Relaxed crystal structures

RbAuCl3 (Pm-3m), relaxed in r2SCAN+rVV10:
{"group": "Pm-3m", "cell": {"a": 5.061}, "sites": [["Rb", "1a", 0, 0, 0], ["Au", "1b", 0.5, 0.5, 0.5], ["Cl", "3c", 0, 0.5, 0.5]]}

LiBaCl3 (Pm-3m), relaxed in r2SCAN+rVV10:
{"group": "Pm-3m", "cell": {"a": 4.828}, "sites": [["Ba", "1a", 0, 0, 0], ["Li", "1b", 0.5, 0.5, 0.5], ["Cl", "3c", 0, 0.5, 0.5]]}

LiRaCl3 (Pm-3m), relaxed in r2SCAN+rVV10:
{"group": "Pm-3m", "cell": {"a": 4.889}, "sites": [["Ra", "1a", 0, 0, 0], ["Li", "1b", 0.5, 0.5, 0.5], ["Cl", "3c", 0, 0.5, 0.5]]}

LiRaBr3 (Pm-3m), relaxed in r2SCAN+rVV10:
{"group": "Pm-3m", "cell": {"a": 5.186}, "sites": [["Ra", "1a", 0, 0, 0], ["Li", "1b", 0.5, 0.5, 0.5], ["Br", "3c", 0, 0.5, 0.5]]}
